Relaxed structures from a DFT study of these cases:
- tetrakis(ethylmethylamido)hafnium adsorbed on a full inhibitor layer of pyridine (bound by pyridine → C5H4N* + ½ H2; 4.7 per nm²) on bare W(110)
- the reaction Hf(NEtMe)4 → C12H31HfN4* + H* (by C-H scission; Hf(NEtMe)4 = tetrakis(ethylmethylamido)hafnium) at a full inhibitor layer of pyridine (bound by pyridine → C5H4N* + ½ H2; 4.7 per nm²) on bare W(110)
- the reaction Hf(NEtMe)4 → Hf(NEtMe)3* + NEtMe* (Hf(NEtMe)4 = tetrakis(ethylmethylamido)hafnium) at a full inhibitor layer of pyridine (bound by pyridine → C5H4N* + ½ H2; 4.7 per nm²) on bare W(110)
- the reaction [C5H4N]* + Hf(NEtMe)4 → NEtMe* + [C5H4N]Hf(NEtMe)3* (Hf(NEtMe)4 = tetrakis(ethylmethylamido)hafnium) at a full inhibitor layer of pyridine (bound by pyridine → C5H4N* + ½ H2; 4.7 per nm²) on bare W(110)
- tetrakis(ethylmethylamido)hafnium adsorbed on a full inhibitor layer of pyridine (bound by pyridine → C5H4N* + ½ H2; 4.7 per nm²), less one molecule per cell, on bare W(110)
- the reaction Hf(NEtMe)4 → C12H31HfN4* + H* (by C-H scission; Hf(NEtMe)4 = tetrakis(ethylmethylamido)hafnium) at a full inhibitor layer of pyridine (bound by pyridine → C5H4N* + ½ H2; 4.7 per nm²), less one molecule per cell, on bare W(110)
- the reaction [C5H4N]* + Hf(NEtMe)4 → NEtMe* + [C5H4N]Hf(NEtMe)3* (Hf(NEtMe)4 = tetrakis(ethylmethylamido)hafnium) at a full inhibitor layer of pyridine (bound by pyridine → C5H4N* + ½ H2; 4.7 per nm²), less one molecule per cell, on bare W(110)
- the reaction Hf(NEtMe)4 → Hf(NEtMe)3* + NEtMe* (Hf(NEtMe)4 = tetrakis(ethylmethylamido)hafnium) at a full inhibitor layer of pyridine (bound by pyridine → C5H4N* + ½ H2; 4.7 per nm²), less one molecule per cell, on bare W(110)

They can include metastable forms and reference structures, such as a clean host or a free molecule. Learned potentials proposed many of the starting structures, and made any amorphous part.

A slab (C35H28N7W84), relaxed in r2SCAN+rVV10 with the first 42 atoms held:
154
Lattice="12.9382 0 0 -5.9863 11.47 0 0 0 25" pbc="T T F"
W 3.862 0.273 6
W 11.586 0.819 6
W 6.373 1.365 6
W 1.159 1.912 6
W 8.883 2.458 6
W 3.669 3.004 6
W -1.545 3.55 6
W 6.179 4.096 6
W 0.965 4.643 6
W 8.69 5.189 6
W 3.476 5.735 6
W -1.738 6.281 6
W 5.986 6.827 6
W 0.772 7.374 6
W 8.497 7.92 6
W 3.283 8.466 6
W -1.931 9.012 6
W 5.793 9.558 6
W 0.579 10.104 6
W -4.635 10.651 6
W 3.09 11.197 6
W 0 0 8.235
W 7.724 0.546 8.235
W 2.51 1.092 8.235
W 10.235 1.639 8.235
W 5.021 2.185 8.235
W -0.193 2.731 8.235
W 7.531 3.277 8.235
W 2.317 3.823 8.235
W 10.042 4.37 8.235
W 4.828 4.916 8.235
W -0.386 5.462 8.235
W 7.338 6.008 8.235
W 2.124 6.554 8.235
W -3.09 7.101 8.235
W 4.635 7.647 8.235
W -0.579 8.193 8.235
W 7.145 8.739 8.235
W 1.931 9.285 8.235
W -3.283 9.832 8.235
W 4.441 10.378 8.235
W -0.772 10.924 8.235
W 1.172 1.909 10.448
W 8.709 5.181 10.449
W 5.798 9.552 10.449
W 3.856 0.269 10.472
W 11.576 0.809 10.493
W 6.362 1.361 10.487
W 8.864 2.448 10.47
W 3.688 3.044 10.471
W -1.556 3.542 10.473
W 6.2 4.106 10.486
W 0.972 4.648 10.453
W 3.483 5.751 10.496
W -1.74 6.275 10.486
W 5.998 6.831 10.491
W 0.764 7.375 10.464
W 8.501 7.919 10.489
W 3.273 8.474 10.451
W -1.921 9.007 10.464
W 0.571 10.11 10.471
W -4.651 10.636 10.479
W 3.101 11.19 10.468
W 2.501 1.088 12.565
W -0.124 2.721 12.632
W 7.532 3.263 12.638
W 2.293 3.783 12.627
W 9.995 4.361 12.629
W -0.389 5.421 12.632
W 4.657 7.68 12.649
W 12.908 0.002 12.664
W 7.807 0.528 12.701
W 10.23 1.661 12.741
W 5.039 2.18 12.66
W 7.314 6.009 12.684
W 2.135 6.551 12.658
W -3.139 7.124 12.665
W -0.596 8.181 12.651
W 7.137 8.755 12.721
W 1.862 9.256 12.659
W -3.268 9.874 12.731
W 4.458 10.369 12.667
W -0.836 10.888 12.672
W 4.839 4.914 12.777
C -1.421 6.831 14.216
N 5.511 0.827 14.328
C 6.747 1.592 14.272
N -2.077 5.551 14.251
C 3.477 4.49 14.432
N 2.335 5.302 14.429
C -0.504 1.648 14.468
C 6.172 6.041 14.536
C 2.366 10.179 14.547
N 5.015 6.83 14.559
N 11.059 1.648 14.721
C -3.909 9.387 14.735
N 3.746 10.273 14.676
N 7.712 9.003 14.804
H 1.436 1.394 15.344
H 10.142 3.99 15.433
H 0.593 5.871 15.412
H 3.903 0.178 15.472
C 4.854 0.689 15.543
C 0.371 1.426 15.546
C 7.172 2.188 15.506
H 8.059 2.811 15.465
C -2.336 4.968 15.491
C 1.463 5.24 15.495
C -1.07 7.406 15.484
H -0.519 8.34 15.458
H 4.628 3.127 15.597
C 3.718 3.703 15.583
H 3.394 7.582 15.613
H 0.521 10.2 15.627
C 4.306 7.006 15.712
C 1.599 10.202 15.722
H 7.523 4.936 15.778
C 6.612 5.52 15.778
H 6.09 8.439 15.931
H -2.162 9.745 15.924
C 4.323 10.316 15.883
H 5.399 10.421 15.891
C 10.609 1.612 15.982
C 7.116 8.76 15.974
C -3.212 9.494 15.95
H 9.534 1.628 16.116
C 1.708 4.489 16.607
C 5.369 1.142 16.713
C 6.558 1.932 16.698
C 2.877 3.707 16.668
C -2.033 5.561 16.669
C -1.375 6.821 16.673
C -0.106 1.36 16.855
C 4.746 6.51 16.91
C 5.943 5.774 16.953
C 2.196 10.198 16.975
C 11.469 1.509 17.072
C 3.587 10.238 17.054
C 7.766 8.905 17.187
C -3.834 9.28 17.169
H 0.988 4.504 17.416
H 3.107 3.111 17.544
H 4.828 0.959 17.633
H 6.953 2.345 17.619
H -2.273 5.046 17.591
H -1.1 7.296 17.607
H 0.581 1.223 17.682
H 4.165 6.699 17.804
H 6.322 5.396 17.896
H 1.589 10.179 17.873
H 4.105 10.253 18.005
H 11.048 1.492 18.07
H 7.232 8.703 18.107
H -3.275 9.385 18.094

A slab (C42H56HfN10W84), relaxed in r2SCAN+rVV10 with the first 42 atoms held:
193
Lattice="12.9382 0 0 -5.9863 11.47 0 0 0 32.5" pbc="T T F"
W 3.862 0.273 6
W 11.586 0.819 6
W 6.373 1.365 6
W 1.159 1.912 6
W 8.883 2.458 6
W 3.669 3.004 6
W -1.545 3.55 6
W 6.179 4.096 6
W 0.965 4.643 6
W 8.69 5.189 6
W 3.476 5.735 6
W -1.738 6.281 6
W 5.986 6.827 6
W 0.772 7.374 6
W 8.497 7.92 6
W 3.283 8.466 6
W -1.931 9.012 6
W 5.793 9.558 6
W 0.579 10.104 6
W -4.635 10.651 6
W 3.09 11.197 6
W 0 0 8.235
W 7.724 0.546 8.235
W 2.51 1.092 8.235
W 10.235 1.639 8.235
W 5.021 2.185 8.235
W -0.193 2.731 8.235
W 7.531 3.277 8.235
W 2.317 3.823 8.235
W 10.042 4.37 8.235
W 4.828 4.916 8.235
W -0.386 5.462 8.235
W 7.338 6.008 8.235
W 2.124 6.554 8.235
W -3.09 7.101 8.235
W 4.635 7.647 8.235
W -0.579 8.193 8.235
W 7.145 8.739 8.235
W 1.931 9.285 8.235
W -3.283 9.832 8.235
W 4.441 10.378 8.235
W -0.772 10.924 8.235
W 3.665 3.031 10.446
W 6.19 4.056 10.448
W 0.975 4.631 10.449
W 3.12 11.179 10.446
W 3.864 0.287 10.492
W 11.589 0.808 10.487
W 6.39 1.361 10.501
W 1.159 1.905 10.481
W 8.875 2.443 10.48
W -1.545 3.547 10.486
W 8.68 5.18 10.486
W 3.472 5.741 10.462
W -1.748 6.281 10.465
W 5.991 6.826 10.482
W 0.76 7.389 10.46
W 8.504 7.939 10.465
W 3.298 8.467 10.481
W -1.909 9.011 10.466
W 5.812 9.542 10.453
W 0.585 10.11 10.481
W -4.622 10.631 10.454
W 2.501 1.123 12.634
W 4.858 4.942 12.643
W -0.395 5.469 12.635
W 7.295 5.999 12.607
W 2.113 6.602 12.634
W -3.104 7.124 12.645
W 6.934 11.461 12.644
W 7.862 0.522 12.696
W 10.265 1.66 12.676
W 4.887 2.259 12.68
W -0.181 2.812 12.679
W 2.26 3.864 12.666
W 9.975 4.389 12.666
W 4.632 7.67 12.669
W -0.586 8.202 12.659
W 7.112 8.705 12.717
W 1.887 9.27 12.689
W -3.245 9.867 12.711
W 4.455 10.374 12.68
W -0.825 10.907 12.677
W 7.517 3.285 12.755
N 5.51 0.888 14.242
C 6.782 1.55 14.19
C 3.851 5.931 14.236
N 2.566 5.28 14.346
N -2.676 5.788 14.337
C -1.386 6.447 14.266
C -0.245 1.159 14.423
N 11.542 1.975 14.44
C 2.383 10.266 14.567
C -3.937 9.492 14.706
N 3.733 10.557 14.698
C 4.4 1.616 14.773
N 7.673 9.14 14.769
C 7.09 2.686 15.027
H 3.576 0.995 15.122
C 4.243 6.796 15.316
H 5.262 7.165 15.3
C -0.969 7.167 15.439
H 0.002 7.654 15.413
H 8.071 2.745 15.486
C 11.28 2.758 15.546
C 4.693 2.865 15.453
H 10.412 3.4 15.458
H 0.895 4.897 15.528
H 8.605 5.266 15.486
C 1.811 5.479 15.485
C 9.544 5.812 15.522
H 1.419 0.478 15.606
C 0.551 1.128 15.608
H 0.533 10.1 15.634
C 5.972 3.322 15.66
C 1.597 10.284 15.736
H 3.843 3.397 15.866
H 5.966 8.843 15.882
C 7.021 9.076 15.938
C -3.266 9.726 15.921
H -2.212 9.981 15.886
C 4.273 10.855 15.892
H 5.327 11.102 15.897
H 6.123 4.207 16.273
C 3.424 7.026 16.391
C 2.188 6.339 16.478
C -2.935 6.435 16.639
C -1.701 7.142 16.593
C 0.207 1.828 16.733
C -0.915 2.687 16.687
C 2.161 10.534 16.975
C 7.646 9.325 17.145
C -3.935 9.649 17.131
C 3.523 10.839 17.051
H 3.746 7.673 17.199
H 1.545 6.452 17.342
H -1.198 3.296 17.535
H 9.406 6.409 17.542
H -1.335 7.648 17.48
H 3.996 0.642 17.612
H 0.8 1.744 17.637
H 9.406 2.356 17.56
H 4.099 4.766 17.644
H 5.654 1.235 17.705
H 8.075 3.462 17.934
H 1.553 10.514 17.872
H -0.675 10.998 18.004
H 4 11.072 17.995
H 7.08 9.27 18.066
H -3.41 9.843 18.059
C 4.94 0.55 18.175
H 6.333 5.523 18.156
H 3.126 2.58 18.346
C 8.891 2.879 18.367
H 1.915 3.867 18.376
C 3.919 4.563 18.709
C 2.836 3.509 18.841
H 9.6 3.573 18.824
H 7.668 1.193 18.855
H 3.544 5.518 19.123
C 6.117 5.306 19.215
C 8.342 1.881 19.381
N 5.166 4.219 19.361
H -1.665 9.582 19.416
H 2.784 0.132 19.588
N 4.752 0.863 19.578
H 7.062 5.069 19.707
H 5.725 6.238 19.653
H 9.162 1.255 19.771
H 2.618 3.283 19.891
C 3.709 0.058 20.19
Hf 5.586 2.534 20.435
C -1.912 10.055 20.368
N 7.619 2.49 20.485
H -2.744 9.499 20.808
H 9.053 3.966 21.034
H -1.044 9.95 21.021
H 3.463 0.483 21.17
C 8.479 3.129 21.456
H 3.881 4.724 21.769
H 9.207 2.419 21.88
H 5.539 0.267 22.311
N 4.816 2.918 22.291
H 7.885 3.53 22.282
C 4.004 4.07 22.634
H 6.918 1.21 22.892
H 3.004 3.772 22.983
C 5.91 0.871 23.145
C 4.988 2.044 23.436
H 4.462 4.661 23.442
H 4.008 1.666 23.773
H 5.983 0.213 24.012
H 5.394 2.618 24.286

A slab (C30H24N6W84), relaxed in r2SCAN+rVV10 with the first 42 atoms held:
144
Lattice="12.9382 0 0 -5.9863 11.47 0 0 0 25" pbc="T T F"
W 3.862 0.273 6
W 11.586 0.819 6
W 6.373 1.365 6
W 1.159 1.912 6
W 8.883 2.458 6
W 3.669 3.004 6
W -1.545 3.55 6
W 6.179 4.096 6
W 0.965 4.643 6
W 8.69 5.189 6
W 3.476 5.735 6
W -1.738 6.281 6
W 5.986 6.827 6
W 0.772 7.374 6
W 8.497 7.92 6
W 3.283 8.466 6
W -1.931 9.012 6
W 5.793 9.558 6
W 0.579 10.104 6
W -4.635 10.651 6
W 3.09 11.197 6
W 0 0 8.235
W 7.724 0.546 8.235
W 2.51 1.092 8.235
W 10.235 1.639 8.235
W 5.021 2.185 8.235
W -0.193 2.731 8.235
W 7.531 3.277 8.235
W 2.317 3.823 8.235
W 10.042 4.37 8.235
W 4.828 4.916 8.235
W -0.386 5.462 8.235
W 7.338 6.008 8.235
W 2.124 6.554 8.235
W -3.09 7.101 8.235
W 4.635 7.647 8.235
W -0.579 8.193 8.235
W 7.145 8.739 8.235
W 1.931 9.285 8.235
W -3.283 9.832 8.235
W 4.441 10.378 8.235
W -0.772 10.924 8.235
W 3.665 3.03 10.449
W 0.974 4.632 10.445
W 3.124 11.173 10.434
W 3.87 0.289 10.497
W 11.585 0.805 10.486
W 6.396 1.36 10.497
W 1.157 1.902 10.472
W 8.88 2.445 10.465
W -1.546 3.549 10.481
W 6.182 4.058 10.47
W 8.681 5.183 10.487
W 3.474 5.737 10.47
W -1.747 6.286 10.464
W 5.993 6.823 10.487
W 0.762 7.393 10.461
W 8.504 7.94 10.471
W 3.298 8.462 10.48
W -1.907 9.017 10.473
W 5.812 9.541 10.457
W 0.578 10.109 10.479
W -4.623 10.629 10.458
W 7.855 0.509 12.641
W 2.478 1.131 12.622
W 2.244 3.853 12.639
W -0.391 5.471 12.624
W 7.304 6.017 12.619
W 2.118 6.598 12.641
W -3.098 7.126 12.647
W 6.922 11.46 12.647
W 10.261 1.649 12.657
W 4.868 2.254 12.72
W -0.193 2.804 12.676
W 9.975 4.395 12.667
W 4.877 4.926 12.699
W 4.637 7.647 12.655
W -0.579 8.211 12.661
W 7.105 8.7 12.732
W 1.894 9.265 12.696
W -3.243 9.88 12.716
W 4.449 10.368 12.695
W -0.83 10.931 12.704
W 7.545 3.307 12.766
C 6.879 1.49 14.197
C 3.796 5.987 14.242
N 5.575 0.934 14.314
N 2.547 5.247 14.325
N -2.653 5.798 14.338
C -1.356 6.439 14.262
C -0.265 1.173 14.418
N 11.505 1.967 14.432
C 2.423 10.149 14.609
C -3.939 9.506 14.707
N 3.756 10.485 14.741
C 4.581 1.81 14.818
N 7.673 9.153 14.776
C 4.942 3.23 14.882
C 7.295 2.641 14.978
C 6.316 3.61 15.198
H 3.722 1.38 15.321
H 4.168 3.85 15.311
H 8.275 2.68 15.432
H 10.334 3.362 15.442
C 4.204 6.696 15.424
C -0.914 7.147 15.433
H 5.185 7.157 15.402
H 0.072 7.601 15.405
C 11.209 2.733 15.541
H 0.932 4.655 15.5
C 1.829 5.265 15.51
H 8.62 5.324 15.493
C 9.57 5.848 15.523
H 1.438 0.576 15.594
C 0.539 1.184 15.601
H 0.566 9.978 15.666
H 6.495 4.508 15.781
C 1.623 10.199 15.767
H 5.97 8.854 15.894
C 7.024 9.091 15.947
C -3.263 9.747 15.92
H -2.21 10.003 15.877
C 4.275 10.853 15.922
H 5.323 11.125 15.924
C 2.231 5.973 16.6
C -2.897 6.471 16.635
C 3.447 6.71 16.561
C -1.646 7.146 16.588
C 0.165 1.866 16.728
C -0.998 2.674 16.688
C 2.159 10.55 16.993
C 7.652 9.352 17.15
C -3.928 9.679 17.131
C 3.511 10.893 17.072
H 3.79 7.245 17.439
H -1.307 3.267 17.54
H 1.626 5.94 17.497
H 9.441 6.468 17.536
H -1.264 7.64 17.474
H 0.767 1.813 17.628
H 1.532 10.583 17.877
H 3.968 11.201 18.004
H 7.087 9.304 18.072
H -3.401 9.882 18.058

A slab (C30H24N6W84), relaxed in r2SCAN+rVV10 with the first 42 atoms held:
144
Lattice="12.9382 0 0 -5.9863 11.47 0 0 0 25" pbc="T T F"
W 3.862 0.273 6
W 11.586 0.819 6
W 6.373 1.365 6
W 1.159 1.912 6
W 8.883 2.458 6
W 3.669 3.004 6
W -1.545 3.55 6
W 6.179 4.096 6
W 0.965 4.643 6
W 8.69 5.189 6
W 3.476 5.735 6
W -1.738 6.281 6
W 5.986 6.827 6
W 0.772 7.374 6
W 8.497 7.92 6
W 3.283 8.466 6
W -1.931 9.012 6
W 5.793 9.558 6
W 0.579 10.104 6
W -4.635 10.651 6
W 3.09 11.197 6
W 0 0 8.235
W 7.724 0.546 8.235
W 2.51 1.092 8.235
W 10.235 1.639 8.235
W 5.021 2.185 8.235
W -0.193 2.731 8.235
W 7.531 3.277 8.235
W 2.317 3.823 8.235
W 10.042 4.37 8.235
W 4.828 4.916 8.235
W -0.386 5.462 8.235
W 7.338 6.008 8.235
W 2.124 6.554 8.235
W -3.09 7.101 8.235
W 4.635 7.647 8.235
W -0.579 8.193 8.235
W 7.145 8.739 8.235
W 1.931 9.285 8.235
W -3.283 9.832 8.235
W 4.441 10.378 8.235
W -0.772 10.924 8.235
W 0.983 4.623 10.445
W 5.806 9.546 10.44
W 3.857 0.276 10.482
W 11.58 0.811 10.492
W 6.373 1.359 10.487
W 1.158 1.9 10.47
W 8.872 2.452 10.477
W 3.673 3.03 10.455
W -1.541 3.55 10.493
W 6.19 4.087 10.472
W 8.69 5.192 10.482
W 3.482 5.741 10.471
W -1.744 6.281 10.475
W 5.992 6.827 10.481
W 0.759 7.376 10.469
W 8.504 7.935 10.469
W 3.288 8.469 10.473
W -1.911 9.012 10.473
W 0.577 10.111 10.487
W -4.63 10.624 10.45
W 3.107 11.187 10.46
W 2.496 1.111 12.578
W 5.027 2.201 12.634
W 2.312 3.835 12.629
W 7.294 5.988 12.604
W 2.093 6.608 12.641
W 6.922 11.447 12.642
W 7.818 0.549 12.705
W 10.257 1.677 12.695
W -0.168 2.798 12.68
W 7.523 3.292 12.677
W 9.962 4.387 12.669
W 4.845 4.903 12.696
W -0.349 5.462 12.651
W -3.084 7.121 12.668
W 4.648 7.634 12.658
W -0.584 8.217 12.66
W 7.117 8.696 12.711
W 1.866 9.3 12.688
W -3.258 9.866 12.72
W 4.455 10.36 12.665
W -0.844 10.912 12.709
N 5.468 0.873 14.343
C 6.729 1.584 14.261
N 3.204 5.063 14.267
C -1.346 6.394 14.288
C 3.677 6.427 14.256
C -0.246 1.147 14.42
N 11.541 1.963 14.446
N -2.656 5.78 14.352
C 2.36 10.347 14.541
C -3.921 9.36 14.704
N 3.733 10.552 14.663
N 7.698 8.976 14.775
H 3.722 0.541 15.425
C 7.13 2.337 15.42
H 8.131 2.757 15.42
H 2.541 3.434 15.399
C 4.662 1.081 15.453
H 10.392 3.354 15.487
C 2.865 4.467 15.478
H 8.604 5.312 15.493
C 9.581 5.784 15.546
C -0.856 6.999 15.497
C 3.721 7.09 15.528
H 0.139 7.434 15.474
H 4.006 8.136 15.526
H 1.419 0.456 15.595
C 0.542 1.095 15.611
C 11.252 2.703 15.574
H 0.518 10.25 15.627
C 1.588 10.401 15.717
H 6.048 8.469 15.896
C 7.076 8.803 15.948
C -3.232 9.537 15.918
H -2.176 9.779 15.88
C 4.301 10.788 15.86
H 5.374 10.936 15.859
C 5.049 1.838 16.518
C 6.324 2.461 16.519
C -0.968 2.591 16.726
C 2.919 5.129 16.659
C -2.842 6.306 16.688
C 3.355 6.481 16.69
C -1.561 6.93 16.664
C 0.171 1.751 16.755
C 2.169 10.639 16.95
C 3.552 10.841 17.019
C -3.883 9.412 17.134
C 7.711 9.035 17.154
H 4.377 1.936 17.361
H 6.659 3.017 17.386
H -1.271 3.168 17.591
H 2.618 4.614 17.562
H 9.51 6.27 17.596
H 3.369 7.032 17.623
H -1.142 7.339 17.577
H 0.752 1.646 17.664
H 1.561 10.681 17.846
H 4.049 11.044 17.959
H 7.167 8.904 18.081
H -3.345 9.58 18.062

A slab (C42H56HfN10W84), relaxed in r2SCAN+rVV10 with the first 42 atoms held:
193
Lattice="12.9382 0 0 -5.9863 11.47 0 0 0 32.5" pbc="T T F"
W 3.862 0.273 6
W 11.586 0.819 6
W 6.373 1.365 6
W 1.159 1.912 6
W 8.883 2.458 6
W 3.669 3.004 6
W -1.545 3.55 6
W 6.179 4.096 6
W 0.965 4.643 6
W 8.69 5.189 6
W 3.476 5.735 6
W -1.738 6.281 6
W 5.986 6.827 6
W 0.772 7.374 6
W 8.497 7.92 6
W 3.283 8.466 6
W -1.931 9.012 6
W 5.793 9.558 6
W 0.579 10.104 6
W -4.635 10.651 6
W 3.09 11.197 6
W 0 0 8.235
W 7.724 0.546 8.235
W 2.51 1.092 8.235
W 10.235 1.639 8.235
W 5.021 2.185 8.235
W -0.193 2.731 8.235
W 7.531 3.277 8.235
W 2.317 3.823 8.235
W 10.042 4.37 8.235
W 4.828 4.916 8.235
W -0.386 5.462 8.235
W 7.338 6.008 8.235
W 2.124 6.554 8.235
W -3.09 7.101 8.235
W 4.635 7.647 8.235
W -0.579 8.193 8.235
W 7.145 8.739 8.235
W 1.931 9.285 8.235
W -3.283 9.832 8.235
W 4.441 10.378 8.235
W -0.772 10.924 8.235
W 0.983 4.615 10.446
W 0.758 7.375 10.447
W 5.806 9.539 10.449
W -4.635 10.625 10.448
W 3.856 0.273 10.472
W 11.579 0.812 10.492
W 6.373 1.364 10.482
W 1.158 1.896 10.468
W 8.874 2.461 10.481
W 3.683 3.036 10.467
W -1.544 3.546 10.49
W 6.197 4.099 10.484
W 8.697 5.199 10.492
W 3.485 5.744 10.48
W -1.745 6.278 10.461
W 5.992 6.815 10.515
W 8.493 7.924 10.483
W 3.286 8.474 10.463
W -1.914 9.002 10.459
W 0.576 10.114 10.467
W 3.107 11.192 10.46
W 2.5 1.103 12.561
W 5.05 2.171 12.648
W 2.316 3.822 12.621
W -0.342 5.451 12.611
W 2.102 6.599 12.604
W -0.58 8.218 12.634
W 7.796 0.544 12.705
W 10.262 1.683 12.704
W -0.169 2.792 12.678
W 7.555 3.276 12.653
W 9.993 4.401 12.669
W -3.101 7.112 12.683
W 4.589 7.665 12.693
W 7.094 8.731 12.72
W 1.864 9.306 12.653
W -3.26 9.845 12.698
W 4.433 10.387 12.673
W -0.851 10.887 12.669
W 6.917 11.454 12.651
W 4.897 4.822 12.777
W 7.286 5.979 12.764
H 6.227 7.448 13.747
N 3.294 5.148 14.214
C -1.217 6.55 14.202
N 5.398 0.771 14.321
C 6.665 1.456 14.327
C 3.524 6.584 14.3
C -0.233 1.188 14.419
N 11.535 1.98 14.446
N -2.481 5.858 14.362
C 2.312 10.35 14.508
N 7.652 9.313 14.734
C -3.924 9.486 14.701
N 3.661 10.686 14.652
C 6.465 5.147 14.793
H 5.521 4.547 14.88
H 7.187 4.357 15.035
H 2.742 3.361 15.177
H 0.282 7.729 15.224
H 3.588 0.398 15.271
C 2.705 4.445 15.261
C -0.673 7.226 15.345
C 4.555 0.863 15.417
H 10.335 3.316 15.491
C 3.073 7.179 15.509
H 1.451 0.549 15.597
C 0.557 1.163 15.608
C 7.084 1.964 15.6
C 11.225 2.707 15.575
C -3 5.753 15.633
H 3.264 8.238 15.637
H 0.469 10.076 15.568
H 8.102 2.336 15.67
H 9.037 5.16 15.693
C 1.519 10.323 15.676
H 5.616 6.854 15.82
H 5.897 9.166 15.794
H 7.368 6.76 15.915
C 6.966 9.318 15.885
C -3.253 9.569 15.935
H -2.172 9.633 15.93
C 4.162 11.032 15.858
H 5.207 11.31 15.884
C 6.445 6.162 15.97
C 2.177 5.096 16.337
C 2.385 6.481 16.475
C 4.966 1.387 16.598
C -1.242 7.106 16.578
C 6.286 1.899 16.708
C -0.991 2.618 16.726
C -2.414 6.321 16.723
C 0.171 1.809 16.752
C 2.046 10.628 16.914
H 7.651 3.954 17.01
C 3.392 11.01 17
H 1.656 4.526 17.094
C 7.588 9.494 17.105
C -3.957 9.601 17.126
N 6.333 5.604 17.321
H 2.011 6.996 17.346
H 4.292 1.38 17.444
H -0.78 7.562 17.447
H -1.313 3.181 17.594
H 0.752 1.713 17.663
H 6.651 2.229 17.673
C 7.502 4.803 17.68
H 8.417 5.394 17.69
H -2.848 6.179 17.703
H 1.421 10.607 17.8
H 3.844 11.288 17.944
H 3.929 3.765 18.011
H 7 9.513 18.015
H -3.429 9.704 18.069
H 4.794 8.294 18.217
H 3.066 8.541 18.238
H 8.232 7.195 18.581
H 2.768 2.651 18.717
H 7.395 4.37 18.687
C 3.91 8.256 18.876
C 3.448 3.473 18.951
Hf 5.499 5.889 19.185
H 1.115 6.042 19.161
H 2.846 4.313 19.304
H 1.11 7.807 19.281
N 3.776 6.945 19.475
H 5.022 2.169 19.633
H 4.04 9.048 19.634
C 8.228 7.277 19.667
C 1.286 6.883 19.837
H 8.494 8.317 19.91
C 4.475 3.063 19.988
H 9.034 6.642 20.072
N 6.93 6.939 20.217
N 5.399 4.139 20.276
C 2.694 6.847 20.431
H 0.54 6.834 20.635
H 3.963 2.747 20.914
H 6.97 2.854 20.889
H 2.82 5.919 20.999
C 6.39 3.723 21.245
H 2.771 7.667 21.167
H 7.095 4.529 21.453
C 6.902 7.298 21.627
H 7.226 8.345 21.74
H 4.818 7.81 21.86
H 5.927 3.424 22.198
H 5.17 6.11 22.188
H 7.654 6.7 22.172
C 5.55 7.13 22.294
H 5.631 7.349 23.36
